Relaxed structures: amorphous Al51Lu41Hf8 oxide

A learned potential made each cell by melting and quenching, and DFT then relaxed it at 0 K.

A cell of the glass, with its volume free (Al20Hf3Lu16O60), relaxed in r2SCAN+rVV10:
99
Lattice="10.7857 0 0 0 10.7857 0 0 0 10.7857" pbc="T T T"
Lu 8.236 2.336 0.133
O 8.582 4.498 0.115
O 5.385 4.282 0.172
O 7.92 10.695 0.341
Al 1.125 9.842 0.461
Lu 6.859 5.777 0.666
Lu 5.73 0.3 0.85
O 1.355 0.751 1.041
O 7.639 7.914 0.997
Al 4.19 3.513 1.319
O 10.187 9.51 1.341
O 4.352 9.392 1.35
O 9.769 1.822 1.62
O 3.098 4.995 1.664
O 7.088 1.833 1.895
O 4.195 1.737 1.952
O 1.765 9.007 1.969
Lu 1.004 5.022 2.104
O 5.49 6.779 2.206
O 10.744 6.921 2.164
Al 0.45 1.36 2.475
Lu 8.64 0.156 2.569
Al 3.325 9.145 2.737
O 7.951 5.842 2.8
Al 0.194 8.768 2.761
O 6.576 10.031 2.787
O 1.08 2.982 2.902
O 5.154 3.864 2.891
Hf 6.846 8.028 2.878
Al 6.329 2.613 3.219
Al 9.406 6.726 3.22
O 8.928 8.397 3.517
O 10.743 10.777 3.534
Lu 4.289 5.695 3.594
Al 4.016 1.242 3.679
O 1.898 5.705 3.909
O 3.47 7.82 3.942
O 3.572 10.377 3.978
O 5.7 1.321 4.261
O 7.458 3.278 4.352
O 0.663 8.359 4.423
Al 7.899 4.991 4.522
O 9.6 5.747 4.658
Al 1.934 7.241 4.737
Al 6.506 10.506 4.779
O 8.233 10.775 4.768
Lu 1.599 3.736 4.915
O 6.364 5.882 4.881
O 6.292 8.57 4.858
O 3.246 2.208 4.965
Lu 9.955 9.666 5.46
O 3.491 4.729 5.768
Lu 4.098 9.035 5.902
Al 6.527 7.207 5.993
O 0.518 2.418 6.089
Al 7.274 2.934 6.131
Al 4.173 3.169 6.203
O 8.488 4.264 6.288
O 1.008 5.191 6.423
O 2.618 7.325 6.36
O 5.677 10.505 6.406
Hf 9.962 5.937 6.703
O 5.761 3.324 6.837
Lu 2.017 1.078 6.905
O 8.019 6.969 6.868
O 10.46 7.862 6.911
O 10.608 0.024 7.139
O 2.602 9.862 7.069
O 7.912 1.673 7.151
Al 2.605 5.716 7.152
O 5.281 7.554 7.173
Lu 9.737 2.758 7.426
O 3.433 2.49 7.63
Lu 1.376 8.459 8.15
Lu 6.632 0.076 8.295
O 9.932 4.728 8.371
O 4.058 5.239 8.359
Al 7.983 7.361 8.569
O 1.776 6.405 8.661
Al 5.114 6.654 8.661
Al 10.639 0.374 8.826
O 7.909 9.114 8.785
O 1.409 1.191 8.931
Lu 4.91 3.194 9.054
O 6.718 6.371 9.28
O 9.779 1.802 9.439
O 9.341 7.025 9.711
O 10.697 9.692 9.738
O 5.17 10.062 9.717
O 6.339 1.749 9.786
Al 9.88 5.318 10.01
O 4.265 7.259 10.068
O 2.315 9.163 10.107
Lu 2.87 5.526 10.254
Al 4.018 8.961 10.446
Lu 1.155 2.443 10.546
O 3.148 3.226 10.51
Hf 8.863 9.017 10.647
O 0.654 4.742 10.757

A cell of the glass, with its volume free (Al20Hf3Lu16O60), relaxed in r2SCAN+rVV10:
99
Lattice="10.8379 0 0 0 10.8379 0 0 0 10.8379" pbc="T T T"
O 7.905 3.26 0.167
Al 6.063 7.022 0.229
O 3.365 3.863 0.341
Al 0.193 6.574 0.478
Hf 9.07 9.128 0.552
Al 1.087 0.497 0.758
O 5.984 5.371 0.789
O 4.475 7.491 0.757
O 10.152 0.154 0.898
O 7.334 8.04 0.885
O 7.645 0.664 1.06
Lu 3.168 5.891 1.061
O 1.531 2.17 1.297
O 4.05 0.767 1.424
O 10.691 8.133 1.43
Lu 3.755 9.314 1.469
O 1.075 5.825 1.915
O 5.485 2.853 2.114
Hf 3.329 2.684 2.213
Lu 6.047 0.688 2.367
O 1.44 10.458 2.388
Lu 7.041 4.419 2.486
Lu 9.15 1.237 2.592
Al 0.96 8.767 2.56
O 8.555 9.359 2.639
Al 7.181 8.196 2.703
O 2.578 8.073 2.775
O 5.591 9.222 2.788
O 3.21 4.617 2.892
O 7.268 6.455 3.099
O 8.937 3.417 3.168
Al 1.667 5.241 3.431
O 7.435 1.235 3.966
O 2.708 1.97 4.058
O 10.102 0.381 4.265
O 0.801 4.01 4.318
O 0.552 8.693 4.275
Lu 1.369 0.331 4.428
Al 9.913 4.094 4.491
Al 5.414 8.889 4.548
Al 2.401 8.123 4.594
Lu 9.4 9.265 4.604
O 1.751 6.454 4.704
O 7.129 8.411 4.688
O 6.838 4.193 4.775
Al 7.704 2.632 5.034
O 4.172 7.695 5.042
O 9.633 5.763 5.1
O 5.346 10.47 5.22
Lu 7.47 6.31 5.321
O 2.559 9.719 5.413
O 9.306 2.957 5.72
O 3.631 4.658 5.831
Lu 2.206 3.126 6
Al 3.894 6.345 6.243
Hf 0.543 5.954 6.316
Lu 7.121 0.045 6.423
O 6.856 2.124 6.479
Lu 5.462 3.747 6.56
O 8.845 9.532 6.602
O 5.626 6.107 6.698
O 4.053 2.037 6.795
Lu 3.937 10.488 6.848
O 0.851 1.506 6.869
O 0.4 4.138 6.935
O 2.37 6.696 7.12
Al 10.137 2.582 7.283
O 7.963 6.849 7.357
O 9.24 1.023 7.847
O 10.658 7.061 7.764
O 5.886 10.097 7.866
Al 9.606 10.133 8.019
O 3.656 8.775 8.205
O 0.498 9.858 8.237
Al 6.602 6.039 8.29
Al 1.155 0.639 8.419
Al 3.621 2.207 8.478
O 2.376 3.36 8.524
O 2.906 0.577 8.643
O 5.863 4.385 8.603
Al 9.15 6.894 8.666
Lu 1.714 8.019 8.71
O 9.698 3.218 8.938
Al 5.21 8.951 9.011
O 5.963 7.363 9.321
O 8.078 5.67 9.438
O 8.763 9.993 9.577
O 4.72 1.808 9.765
O 0.536 1.378 9.9
Lu 8.953 1.324 10.086
Al 8.961 4.329 10.075
O 9.797 7.588 10.166
Lu 1.243 3.49 10.312
Al 3.838 0.367 10.372
O 1.749 6.742 10.418
O 4.965 9.866 10.479
Lu 5.669 3.539 10.587
O 10.427 4.95 10.803
O 2.312 10.272 10.824

A cell of the glass, with its volume free (Al20Hf3Lu16O60), relaxed in r2SCAN+rVV10:
99
Lattice="10.6416 0 0 0 10.6416 0 0 0 10.6416" pbc="T T T"
O 7.003 5.46 0.01
O 8.361 8.243 0.079
Hf 5.117 0.183 0.243
O 2.519 2.728 0.416
O 9.252 0.483 0.491
O 4.657 4.456 0.509
Lu 10.126 7.016 0.529
O 3.134 9.841 0.835
O 7.904 3.001 0.958
O 9.721 4.814 1.021
O 5.187 1.988 1.295
Al 5.985 5.162 1.391
O 0.639 8.773 1.539
Al 3.796 3.318 1.625
Lu 7.122 8.543 1.703
Lu 1.613 1.015 1.88
O 10.515 2.23 2.008
Al 9.285 3.445 2.124
Al 9.343 0.683 2.242
O 5.453 9.908 2.195
O 6.071 6.711 2.299
Al 3.82 9.224 2.323
Al 6.592 2.476 2.354
O 9.038 7.257 2.659
O 6.607 4.208 2.786
O 8.065 1.697 2.949
O 2.988 2.301 2.9
O 4.025 4.784 2.922
O 8.415 9.804 2.902
O 2.671 10.112 3.303
O 0.047 0.127 3.407
Al 4.657 6.376 3.362
O 3.74 7.829 3.376
Hf 10.377 8.656 3.389
O 9.253 4.209 3.727
Lu 7.843 5.862 3.871
O 5.671 1.932 3.976
Lu 7.153 0.3 4.366
Lu 3.679 0.991 4.437
O 1.255 7.72 4.403
Lu 4.87 3.878 4.812
O 5.678 5.977 4.784
Al 2.79 8.923 4.753
Al 10.153 3.833 5.171
O 4.485 9.805 5.212
O 9.799 9.208 5.363
O 0.581 2.454 5.456
Hf 10.591 0.515 5.587
O 8.64 1.132 5.632
O 8.643 6.709 5.624
O 0.62 5.141 5.65
Al 1.779 6.537 5.735
O 6.982 9.165 5.686
O 1.863 10.28 5.694
O 3.214 5.265 5.896
O 3.571 2.38 5.992
Al 8.461 8.372 6.134
O 3.005 7.871 6.185
O 9.104 3.935 6.587
Al 5.569 9.745 6.592
Lu 4.78 6.644 6.66
O 5.839 3.435 6.785
Lu 1.966 3.63 6.832
O 5.879 0.792 6.983
Lu 7.76 2.403 7.192
Al 4.747 2.11 7.295
Lu 9.799 5.855 7.338
O 1.005 7.1 7.388
O 0.091 0.121 7.63
Lu 1.514 9.156 7.576
O 5.225 8.548 7.812
O 6.329 5.894 7.873
O 8.536 8.234 7.869
O 1.264 4.904 8.431
O 1.4 2.32 8.477
O 8.81 1.127 8.632
O 3.865 2.988 8.559
O 3.816 6.358 8.763
Al 1.985 6.483 8.944
Al 10.613 1.446 8.984
Lu 5.451 4.397 9.1
O 7.307 3.207 9.224
Lu 7.224 7.171 9.225
O 3.994 0.575 9.288
O 9.114 5.799 9.345
Al 4.318 8.054 9.261
O 2.625 8.478 9.331
Lu 9.081 9.738 9.362
Al 2.745 1.802 9.501
O 0.225 8.655 9.597
O 9.82 2.943 9.835
O 1.253 0.502 10.198
Al 8.162 1.746 10.237
O 6.906 0.395 10.252
Al 8.457 4.337 10.261
Lu 0.885 4.097 10.396
O 5.519 8.445 10.474
O 1.401 6.216 10.602
Al 1.551 9.332 10.625

A cell of the glass, with its volume free (Al20Hf3Lu16O60), relaxed in r2SCAN+rVV10:
99
Lattice="10.7756 0 0 0 10.7756 0 0 0 10.7756" pbc="T T T"
Lu 5.051 3.475 0.248
Hf 2.497 9.118 0.293
O 0.674 5.014 0.395
Al 9.65 8.395 0.414
O 3.2 2.218 0.547
Al 0.163 0.931 0.705
O 0.644 8.295 0.836
O 6.42 2.037 0.952
O 9.188 6.758 0.964
Lu 4.793 6.302 1.093
Al 10.327 3.873 1.229
O 6.512 4.91 1.187
O 0.669 2.512 1.288
O 6.155 10.271 1.571
O 8.724 9.259 1.747
Al 2.387 3.107 1.891
O 3.899 4.258 1.962
Lu 0.473 6.415 1.986
O 6.381 7.317 2.088
Al 6.993 8.898 2.216
O 0.191 0.173 2.344
Al 6.623 1.029 2.314
O 3.038 6.884 2.382
O 2.709 9.666 2.357
O 9.704 4.651 2.707
Al 9.367 10.442 2.913
O 8.225 0.966 3.045
O 1.539 4.324 3.022
Lu 7.654 5.599 2.98
Al 1.795 0.218 3.153
O 2.689 1.742 3.182
Al 2.595 8.215 3.406
O 5.677 1.366 3.763
O 0.908 7.728 3.762
Lu 3.384 5.219 3.867
O 6.935 9.131 3.985
Al 4.071 1.938 4.323
O 6.937 4.202 4.382
O 9.585 9.495 4.417
Lu 0.181 4.088 4.717
O 8.398 6.805 4.69
O 1.46 10.25 4.704
Lu 7.685 2.201 4.903
O 3.422 8.191 4.942
Al 0.359 8.9 4.939
O 4.119 3.514 5.04
Al 8.226 8.51 4.98
O 5.001 5.995 5.147
Lu 5.778 10.369 5.254
O 9.652 2.518 5.38
O 3.926 0.677 5.513
O 2.029 5.471 5.557
Al 5.783 4.415 5.831
O 7.459 0.286 6.096
O 1.219 2.724 6.133
Al 4.503 7.349 6.097
O 10.311 5.599 6.2
Lu 2.852 9.93 6.337
O 6.54 2.849 6.516
O 0.816 8.253 6.544
Al 1.024 6.457 6.611
Al 10.541 1.927 6.816
O 8.292 8.385 6.755
O 4.964 8.994 6.765
Hf 8.51 6.364 6.863
Lu 2.741 3.907 7.018
O 6.707 5.642 7.045
O 10.256 0.233 7.274
O 4.779 4.155 7.481
O 4.144 6.796 7.783
Lu 8.261 10.313 7.942
O 2.234 0.163 8.007
O 1.659 5.754 8.144
Al 6.113 2.791 8.187
O 9.898 2.767 8.264
Al 5.44 5.459 8.55
Lu 0.533 9.632 8.566
O 9.253 5.882 8.655
O 1.924 3.008 8.838
O 7.398 1.585 8.889
Lu 5.101 8.529 8.984
O 4.792 1.946 9.112
Lu 0.154 4.473 9.142
Al 2.929 6.598 9.176
O 2.026 8.207 9.162
O 6.497 4.116 9.335
O 6.763 9.659 9.261
Hf 2.854 1.388 9.51
Al 8.86 2.266 9.626
O 6.219 6.777 9.578
O 9.554 9.028 9.564
O 4.009 5.264 9.879
O 3.99 10.274 10.135
Lu 5.969 0.46 10.329
Lu 7.864 5.605 10.364
O 1.373 0.06 10.509
O 9.484 0.977 10.603
O 9.186 3.722 10.644
O 3.819 7.685 10.599

A cell of the glass, with its volume free (Al20Hf3Lu16O60), relaxed in r2SCAN+rVV10:
99
Lattice="10.7158 0 0 0 10.7158 0 0 0 10.7158" pbc="T T T"
O 4.311 4.994 0.044
Lu 6.505 4.751 0.093
O 3.296 0.928 0.23
Al 9.732 2.093 0.169
Lu 8.041 10.506 0.344
O 0.634 2.647 0.456
Lu 0.492 4.755 0.828
Al 9.032 7.848 0.854
O 2.258 6.272 0.974
Hf 4.903 10.399 1.074
O 10.369 6.805 1.162
Al 1.223 7.617 1.242
O 1.134 0.067 1.307
Al 6.213 7.593 1.483
O 7.889 6.798 1.63
O 6.292 1.133 1.746
O 9.105 1.277 1.653
O 4.031 2.965 1.689
O 6.769 9.29 1.72
O 4.456 8.448 1.887
O 9.359 9.284 1.867
Lu 2.089 1.952 1.96
Lu 3.654 5.037 2.119
O 9.66 4.422 2.396
O 1.748 4.159 2.468
Al 0.155 9.985 2.459
O 3.977 0.522 2.733
O 6.673 3.867 2.724
O 5.532 6.382 2.651
O 1.161 8.536 2.718
Al 9.153 6.082 2.844
Hf 5.29 2.289 3.048
Lu 8.466 2.749 3.062
Lu 8.068 10.174 3.543
Al 4.62 7.69 3.608
O 10.591 6.453 3.88
O 10.328 10.704 3.983
O 1.579 2.104 4.062
O 4.573 4.331 4.062
Al 6.394 5.301 4.094
O 8.006 6.121 4.157
O 3.046 6.99 4.154
Lu 0.512 4.304 4.273
Al 3.881 10.547 4.348
O 7.051 1.302 4.371
Al 1.702 8.199 4.368
O 5.024 9.218 4.471
O 2.234 10.017 4.544
Al 1.028 0.659 4.876
O 9.495 3.01 4.879
O 8.155 8.81 5.039
O 4.501 1.376 5.077
O 5.348 6.635 5.095
Al 3.823 5.527 5.268
O 2.165 4.772 5.608
O 7.085 4.435 5.665
Lu 9.608 7.179 5.699
Al 6.105 1.202 5.887
O 0.845 8.157 5.861
Al 8.774 4.001 6.133
Lu 6.355 8.362 6.092
Lu 3.117 2.876 6.324
O 10.131 5.12 6.303
O 1.478 1.218 6.477
O 4.422 4.579 6.64
O 6.197 10.462 6.865
O 6.167 2.449 7.088
Al 6.043 4.236 7.077
O 3.174 9.711 7.305
O 7.759 7.455 7.541
Lu 1.251 5.227 7.712
Al 2.332 0.514 7.788
O 8.506 3.567 7.835
O 10.437 7.286 7.946
Lu 1.446 8.516 7.994
O 5.345 8.083 8.116
O 3.881 1.278 8.187
O 2.423 3.507 8.259
O 2.554 6.772 8.383
Hf 4.861 10.045 8.435
O 6.186 5.181 8.542
Al 6.502 6.878 8.771
Al 8.998 7.464 8.794
Lu 7.291 1.96 8.877
O 1.334 10.581 9.018
Al 9.106 4.524 9.188
O 0.061 4.829 9.418
O 8.3 6.055 9.621
O 9.056 1.016 9.675
O 6.191 0.048 9.9
Lu 3.775 2.861 9.879
O 5.875 2.912 10.005
O 8.749 8.65 10.056
Lu 3.642 7.098 10.151
O 3.907 9.401 10.168
O 8.575 3.485 10.536
O 5.953 7.084 10.503
O 1.584 8.514 10.524
Al 2.085 10.267 10.576

A cell of the glass, with its volume free (Al20Hf4Lu16O62), relaxed in r2SCAN+rVV10:
102
Lattice="10.8439 0 0 0 10.8439 0 0 0 10.8439" pbc="T T T"
O 3.839 0.268 0.089
O 6.41 8.494 0.225
O 4.491 3.647 0.286
O 2.682 7.894 0.456
Hf 8.221 0.89 0.629
Lu 0.154 3.761 0.603
O 0.741 5.93 0.753
O 8.974 6.88 0.767
Lu 1.926 9.867 0.929
Lu 5.024 1.777 1.224
O 5.226 6.287 1.17
Al 8.067 5.452 1.366
Al 2.102 6.638 1.594
Al 4.603 4.761 1.673
Lu 9.194 8.847 1.692
O 9.15 4.175 1.843
O 0.339 8.96 1.927
O 6.785 0.873 2.05
O 9.376 0.282 2.153
Lu 6.014 7.919 2.197
O 3.025 5.245 2.28
O 0.446 2.92 2.612
O 5.308 3.633 2.796
O 7.376 6.08 2.866
O 2.119 7.451 3.134
O 4.101 1.397 3.154
O 2.023 10.444 3.161
Al 9.807 3.575 3.346
O 7.727 8.965 3.313
O 4.754 9.399 3.321
Lu 0.245 0.939 3.4
Lu 7.837 0.381 3.836
Al 3.649 10.7 3.78
O 9.115 2.124 4.064
Al 5 2.577 4.181
O 5.32 6.872 4.203
Al 6.708 5.779 4.448
Lu 3.191 6.127 4.362
Lu 0.938 8.641 4.388
O 9.938 7.408 4.498
O 9.92 10.102 4.591
O 6.314 1.599 4.842
O 9.616 4.532 4.792
Al 5.044 8.519 4.839
O 6.192 4.285 5.243
Hf 8.389 8.461 5.239
O 1.064 1.329 5.377
Al 10.326 5.978 5.457
O 1.238 6.316 5.504
O 3.45 8.15 5.454
O 3.67 0.024 5.585
O 3.836 2.776 5.587
O 6.392 9.3 5.66
Lu 7.953 2.919 5.814
O 7.598 6.589 5.794
Al 2.682 1.449 6.062
O 8.297 0.871 6.339
Lu 10.338 0.206 6.523
O 3.604 5.54 6.464
O 1.095 9.388 6.694
Lu 6.13 0.442 6.837
Hf 4.925 4.08 6.969
O 9.189 8.998 6.956
Al 2.011 5.975 7.075
O 9.822 5.981 7.15
Lu 3.274 9.265 7.233
O 6.234 2.542 7.483
Al 7.965 5.9 7.479
O 1.162 4.531 7.587
O 8.522 4.025 7.662
O 2.226 1.371 7.834
Al 10.25 4.404 8.087
O 6.256 5.181 8.104
O 1.953 7.363 8.179
O 4.345 0.071 8.271
O 10.789 2.511 8.287
Al 1.737 3.031 8.359
O 3.594 3.477 8.356
Al 0.707 8.904 8.412
O 7.066 10.166 8.445
O 7.781 7.183 8.715
O 10.374 10.486 8.674
O 4.552 8.264 8.95
Hf 8.6 8.998 8.877
Lu 7.217 3.371 9.321
O 2.175 9.564 9.258
Al 2.835 0.449 9.355
Al 10.703 1.186 9.506
O 10.478 7.99 9.512
Al 3.066 7.542 9.61
O 3.693 5.9 9.735
O 10.053 4.951 9.754
Al 3.395 4.226 9.935
Lu 5.92 6.602 9.927
Lu 5.538 10.042 9.89
O 1.816 3.501 10.101
O 1.307 0.811 10.442
O 6.581 1.529 10.377
O 9.546 2.088 10.543
Al 10.308 6.526 10.498
O 8.623 9.965 10.735
O 7.162 4.889 10.802
